Relaxed point defects in CuBe2AlSe4 (I-4)

Each is one defect in a periodic cell, named by the atoms that it adds and removes. Nearby atoms may have rearranged, and its site needn't be the most stable one. Unless it was free, the lattice is the bulk crystal's, which may come from another functional.

As in place of one Se atom (Al12AsBe24Cu12Se47, charge -1), relaxed in r2SCAN:
96
Lattice="-8.0666 -8.0666 -5.3296 8.0666 -8.0666 -5.3296 5.3777 -5.3777 10.6592" pbc="T T T"
Cu 0.038 -16.099 -10.619
As 1.516 -14.812 -9.376
Al 0.071 -13.504 -8.062
Se 1.33 -11.957 -6.655
Se 1.344 -17.353 -6.638
Se -4.036 -11.965 -6.649
Cu -2.681 -13.443 -5.33
Cu 2.682 -13.441 -5.35
Be 0.013 -10.756 -5.338
Be 5.378 -10.756 -5.321
Be -5.372 -10.74 -5.328
Cu 2.696 -8.068 -5.328
Se 4.172 -17.467 -4.007
Se 1.214 -14.795 -4.012
Se -1.199 -12.095 -4.007
Se 4.154 -12.099 -4.008
Se -4.151 -9.42 -4
Se 1.207 -9.407 -4
Se 6.584 -9.415 -4.016
Se -1.223 -6.712 -4.006
Se 4.166 -6.711 -4.008
Al 2.689 -16.133 -2.669
Be 0.008 -13.446 -2.668
Be 5.378 -13.436 -2.667
Al -2.684 -10.753 -2.677
Al 2.693 -10.747 -2.667
Al 8.069 -10.726 -2.666
Be -0.003 -8.053 -2.662
Be 5.396 -8.057 -2.66
Be -5.412 -8.025 -2.697
Al -2.714 -5.372 -2.661
Al 2.696 -5.369 -2.667
Se 4.027 -20.038 -1.323
Se -1.349 -14.65 -1.322
Se 4.03 -14.656 -1.329
Se 1.355 -12.228 -1.327
Se 6.735 -12.228 -1.33
Se -1.346 -9.275 -1.323
Se 4.031 -9.273 -1.323
Se -4.02 -6.855 -1.315
Se 1.353 -6.843 -1.321
Se 6.723 -6.842 -1.321
Se -1.351 -3.9 -1.326
Be 2.709 -18.808 0.008
Cu 0.008 -16.129 -0.003
Cu 5.373 -16.147 -0.005
Be -2.68 -13.432 0.011
Be 2.691 -13.446 -0.002
Be 8.062 -13.445 0
Cu -5.374 -10.756 0.003
Cu 0.008 -10.75 -0.003
Cu 5.387 -10.753 -0.006
Be -2.686 -8.052 -0.002
Be 2.694 -8.058 0
Be 8.059 -8.062 -0.018
Cu 0.006 -5.364 0.001
Se 3.897 -17.475 1.34
Se 1.473 -14.773 1.326
Se 6.851 -14.79 1.319
Se -1.464 -12.095 1.331
Se 3.91 -12.106 1.313
Se 9.272 -12.106 1.323
Se 1.483 -9.397 1.319
Se 6.854 -9.401 1.322
Se -1.47 -6.717 1.321
Se 3.901 -6.718 1.331
Se 1.478 -4.015 1.327
Be 2.691 -16.133 2.66
Be 8.067 -16.141 2.674
Al 5.379 -13.453 2.66
Al 0.003 -13.435 2.693
Al 10.758 -13.433 2.671
Be 2.694 -10.759 2.657
Be 8.063 -10.755 2.666
Be -2.688 -10.749 2.679
Al -0.007 -8.066 2.668
Al 5.381 -8.062 2.664
Be 2.684 -5.366 2.67
Se 4.042 -14.918 4.006
Se 9.424 -14.918 4.008
Se 1.358 -11.951 3.994
Se 6.714 -11.974 4.008
Se -1.327 -9.536 4
Se 4.04 -9.536 4.003
Se 9.418 -9.544 4.004
Se 1.341 -6.588 4.007
Se 4.048 -4.163 4.008
Cu 2.684 -13.443 5.321
Be 5.372 -10.758 5.328
Cu 2.697 -8.058 5.336
Be -0.017 -10.78 5.361
Se 6.59 -9.418 6.643
Se 1.225 -9.396 6.651
Se 4.172 -6.706 6.654
Be 5.385 -8.066 7.994
Se 6.719 -6.863 9.33

As in place of one Se atom (Al12AsBe24Cu12Se47, atomic moments summing to 0.7 μB), relaxed in r2SCAN:
96
Lattice="-8.0666 -8.0666 -5.3296 8.0666 -8.0666 -5.3296 5.3777 -5.3777 10.6592" pbc="T T T"
As 1.519 -14.794 -9.367
Al 0.016 -13.481 -8.036
Se -4.032 -11.97 -6.652
Se 1.333 -11.979 -6.651
Se 1.346 -17.36 -6.633
Be 0.002 -16.128 -5.333
Cu -2.684 -13.441 -5.323
Cu 2.705 -13.434 -5.329
Be -5.347 -10.764 -5.311
Be 0.008 -10.762 -5.332
Be 5.39 -10.753 -5.334
Cu -2.685 -8.068 -5.332
Cu 2.697 -8.068 -5.326
Se 4.168 -17.472 -4.011
Se 1.224 -14.792 -4.006
Se -1.198 -12.103 -4.003
Se 4.18 -12.084 -4.001
Se -4.14 -9.433 -3.997
Se 1.216 -9.416 -4.004
Se 6.608 -9.413 -3.978
Se -1.211 -6.716 -4.004
Se 4.174 -6.717 -4.005
Al 2.696 -16.132 -2.666
Be 0.01 -13.449 -2.662
Be 5.387 -13.444 -2.664
Al -2.673 -10.768 -2.664
Al 2.692 -10.751 -2.662
Be -5.404 -8.083 -2.694
Be 0.004 -8.065 -2.662
Al -2.7 -5.389 -2.664
Al 2.697 -5.377 -2.664
Al 8.088 -10.766 -2.639
Be 5.382 -8.052 -2.64
Se 4.037 -20.015 -1.314
Se -1.343 -14.659 -1.32
Se 4.038 -14.659 -1.328
Se 1.359 -12.233 -1.323
Se 6.736 -12.238 -1.316
Se -1.345 -9.28 -1.322
Se 4.034 -9.28 -1.32
Se -4.036 -6.861 -1.326
Se 1.359 -6.851 -1.323
Se 6.721 -6.848 -1.31
Se -1.346 -3.903 -1.326
Be 2.691 -18.799 0.019
Cu 0.009 -16.135 -0.002
Cu 5.38 -16.142 -0.001
Be 8.071 -13.453 0.01
Be 2.702 -13.446 -0.005
Cu 0.008 -10.756 -0.002
Cu 5.392 -10.751 -0.001
Be -2.689 -8.063 -0.006
Be 2.697 -8.063 0
Cu 0.011 -5.373 -0.002
Se 3.895 -17.467 1.334
Se 1.483 -14.781 1.316
Se 6.857 -14.792 1.328
Se -1.471 -12.109 1.324
Se 3.918 -12.107 1.314
Se 9.286 -12.109 1.333
Se 1.489 -9.406 1.316
Se 6.864 -9.404 1.326
Se -1.474 -6.719 1.313
Se 3.906 -6.726 1.328
Se 1.483 -4.03 1.327
Al 0.006 -8.059 2.646
Be 8.059 -16.152 2.671
Be 2.691 -16.128 2.667
Al 0.027 -13.43 2.657
Al 5.383 -13.449 2.667
Al 10.754 -13.446 2.674
Be 2.711 -10.754 2.65
Be 8.069 -10.756 2.67
Be -2.677 -10.74 2.656
Al 5.387 -8.064 2.664
Be 2.696 -5.38 2.671
Se 4.045 -14.922 4.008
Se 9.42 -14.926 4.01
Se 1.373 -11.963 3.978
Se 6.722 -11.971 4.011
Se -1.335 -9.523 3.976
Se 4.051 -9.543 4.008
Se 9.422 -9.544 4.004
Se 1.341 -6.593 4.009
Se 4.046 -4.172 4.012
Cu -2.681 -13.449 5.323
Be -0.027 -10.791 5.262
Be 5.384 -10.758 5.336
Cu 2.681 -8.085 5.337
Be 5.383 -5.382 5.331
Cu 2.696 -2.7 5.334
Se 1.19 -9.443 6.646
Se 6.596 -9.409 6.658
Se 4.162 -6.722 6.657
Be 5.379 -8.067 7.999
Se 6.761 -6.851 9.345
